Relaxed structures from a DFT study of a recoiling Si atom in SiGe (F-43m); bonded to 4 Ge, 144-atom cell at 0 K, 11° from pointing at a bonded neighbour, on a line that passes 0.5 Å from the Ge atom 2.4 Å ahead

They can include metastable forms, forms that only their symmetry keeps from distorting, and reference structures, such as a clean host or a free molecule. Many lattices were held, and may come from another functional. Learned potentials proposed many of the starting structures, and made any amorphous part.

A supercell after a recoil (72 Ge and 72 Si atoms), relaxed in r2SCAN:
144
Lattice="11.1062 -8.3296 -8.3296 11.1062 -8.3296 8.3296 -11.1062 -8.3296 8.3296" pbc="T T T"
Si 8.298 -8.395 -5.528
Ge 6.891 -9.772 -4.147
Ge 12.443 -9.76 -4.138
Si 8.283 -11.176 -2.784
Si 13.834 -11.142 -2.75
Si 5.527 -8.399 -2.723
Si 11.056 -8.375 -2.747
Ge 6.892 -12.552 -1.384
Ge 12.425 -12.534 -1.389
Ge 9.648 -9.766 -1.382
Ge 6.9 -6.975 -1.363
Ge 4.114 -9.777 -1.349
Ge 4.129 -4.195 -1.288
Si 5.511 -16.678 0.046
Si 13.782 -13.958 -0.003
Si 2.749 -13.929 0.027
Si 8.273 -13.932 0.02
Si 5.514 -11.166 0.025
Si 11.026 -11.163 0.006
Si 2.73 -8.395 0.045
Si 8.28 -8.375 0.031
Si -0.036 -0.031 0.027
Si -0.059 -5.581 0.066
Si 5.53 -5.608 0.061
Si 2.726 -2.781 0.056
Ge 18.062 -15.378 1.334
Ge 15.209 -12.541 1.31
Ge 12.371 -9.687 1.337
Ge 4.136 -18.071 1.441
Ge 9.666 -18.081 1.444
Ge 1.355 -15.306 1.422
Ge 6.902 -15.306 1.443
Ge 12.412 -15.329 1.419
Ge -1.424 -12.525 1.404
Ge 4.128 -12.543 1.428
Ge 9.651 -12.544 1.421
Ge 1.329 -9.781 1.422
Ge 6.894 -9.774 1.419
Ge 4.111 -6.995 1.423
Ge 1.353 -4.204 1.417
Ge -1.422 -1.442 1.401
Si -2.862 -11.012 2.616
Si 16.673 -13.989 2.721
Si 13.762 -11.079 2.726
Si -0.124 -8.324 2.67
Si -2.785 -5.666 2.668
Si 5.519 -19.452 2.846
Si 11.05 -19.475 2.834
Si 2.742 -16.688 2.831
Si 8.275 -16.702 2.845
Si 13.777 -16.738 2.808
Si 11.002 -13.969 2.814
Si -0.056 -13.92 2.798
Si 5.507 -13.927 2.836
Si 8.266 -11.172 2.829
Si 2.73 -11.149 2.801
Si 5.51 -8.378 2.804
Si 11.029 -8.344 2.804
Si 2.729 -5.595 2.804
Si -0.042 -2.824 2.8
Ge -4.108 -12.48 4.115
Ge -1.448 -9.738 4.107
Ge -4.2 -6.986 4.106
Ge 1.295 -6.999 4.131
Ge -1.457 -4.249 4.124
Ge 15.225 -15.4 4.183
Ge -1.429 -15.321 4.182
Ge 4.148 -15.324 4.249
Ge 1.334 -12.534 4.182
Ge 12.355 -12.534 4.19
Ge 15.232 -12.521 4.18
Ge 4.117 -9.765 4.186
Ge 9.655 -9.752 4.183
Ge 6.887 -6.977 4.194
Ge 4.113 -4.206 4.194
Ge 9.649 -20.819 4.254
Ge 6.903 -18.074 4.27
Ge 12.392 -18.084 4.266
Ge 9.643 -15.333 4.278
Ge 6.904 -12.578 4.251
Si -0.075 -11.128 5.532
Si 2.696 -8.376 5.544
Si -2.807 -8.345 5.521
Si -5.587 -5.612 5.533
Si -0.059 -5.596 5.541
Si 13.835 -19.486 5.583
Si 13.772 -13.99 5.638
Si -2.81 -13.923 5.569
Si 2.723 -13.912 5.576
Si 5.496 -11.153 5.58
Si -5.519 -11.062 5.613
Si 11.022 -11.123 5.604
Si 8.273 -8.366 5.583
Si 5.497 -5.592 5.582
Si 8.321 -19.396 5.704
Si 10.948 -16.767 5.71
Si 5.574 -16.656 5.695
Si 8.228 -14.006 5.707
Ge 1.312 -9.755 6.948
Ge -1.44 -6.974 6.948
Ge 4.094 -6.994 6.941
Ge 6.884 -20.86 6.958
Ge 12.464 -20.877 6.976
Ge 4.12 -18.091 6.963
Ge 12.379 -15.367 7.032
Ge 1.329 -15.296 6.959
Ge 9.666 -12.552 6.974
Ge -1.434 -12.518 6.952
Ge 4.095 -12.52 6.97
Ge 6.889 -9.77 6.962
Ge 12.457 -9.751 6.96
Ge -4.133 -9.681 7.016
Ge -6.968 -6.978 6.957
Ge 9.503 -17.956 7.324
Ge 7.01 -15.456 7.291
Si 8.301 -22.236 8.329
Si 11.066 -19.482 8.329
Si 2.737 -16.676 8.329
Si 5.494 -13.912 8.325
Si 2.694 -11.141 8.344
Si -0.077 -8.377 8.345
Si 5.472 -8.392 8.333
Si 5.542 -19.435 8.365
Si -0.057 -13.912 8.354
Si 8.275 -11.155 8.357
Si -2.808 -11.15 8.376
Si 7.011 -17.959 9.429
Ge 9.517 -15.457 9.414
Ge -1.459 -15.284 9.745
Ge 4.121 -15.297 9.728
Ge 6.875 -12.543 9.739
Ge 4.09 -9.771 9.744
Ge -4.213 -12.513 9.773
Ge 1.327 -12.528 9.755
Si 5.629 -16.729 10.949
Si 2.729 -13.928 11.125
Si 5.498 -11.151 11.124
Si -2.824 -13.894 11.167
Ge 4.165 -17.975 12.449
Ge 1.329 -15.297 12.511
Ge 4.112 -12.534 12.512
Si 2.727 -16.676 13.9
Si -0.043 -13.912 13.912
Ge -1.425 -15.312 15.285
